Relaxed crystal structures

BeCN2 (P-4m2), relaxed in r2SCAN:
{"group": "P-4m2", "cell": {"a": 2.505, "c": 3.863}, "sites": [["Be", "1a", 0, 0, 0], ["C", "1c", 0.5, 0.5, 0.5], ["N", "2g", 0, 0.5, 0.2792]]}

Be2SiON2 (I-4m2), relaxed in r2SCAN:
{"group": "I-4m2", "cell": {"a": 2.826, "c": 11.773}, "sites": [["Si", "2a", 0, 0, 0], ["Be", "4e", 0, 0, 0.3273], ["N", "4f", 0, 0.5, 0.086], ["O", "2d", 0, 0.5, 0.75]]}

Be2SiON2 (Cmc21), relaxed in r2SCAN:
{"group": "Cmc2_1", "cell": {"a": 2.825, "b": 14.57, "c": 4.587}, "sites": [["Si", "4a", 0, 0.0577, 0], ["Be", "4a", 0, 0.3844, -0.0002], ["Be", "4a", 0, 0.7264, 0.0077], ["N", "4a", 0, 0.0557, 0.3782], ["N", "4a", 0, 0.3855, 0.38], ["O", "4a", 0, 0.7233, 0.3823]]}

Be2SiON2 (Pmc21), relaxed in r2SCAN:
{"group": "Pmc2_1", "cell": {"a": 2.825, "b": 14.563, "c": 4.588}, "sites": [["Be", "2a", 0, 0.0569, 0], ["Si", "2b", 0.5, 0.2292, -0.0003], ["Be", "2a", 0, 0.3975, 0.007], ["Be", "2b", 0.5, 0.5538, 0.0065], ["Be", "2a", 0, 0.7127, -0.0006], ["Si", "2b", 0.5, 0.8865, -0.0005], ["N", "2a", 0, 0.0566, 0.3788], ["N", "2b", 0.5, 0.2271, 0.3777], ["O", "2a", 0, 0.3953, 0.3822], ["O", "2b", 0.5, 0.5523, 0.3834], ["N", "2a", 0, 0.714, 0.3796], ["N", "2b", 0.5, 0.884, 0.3775]]}
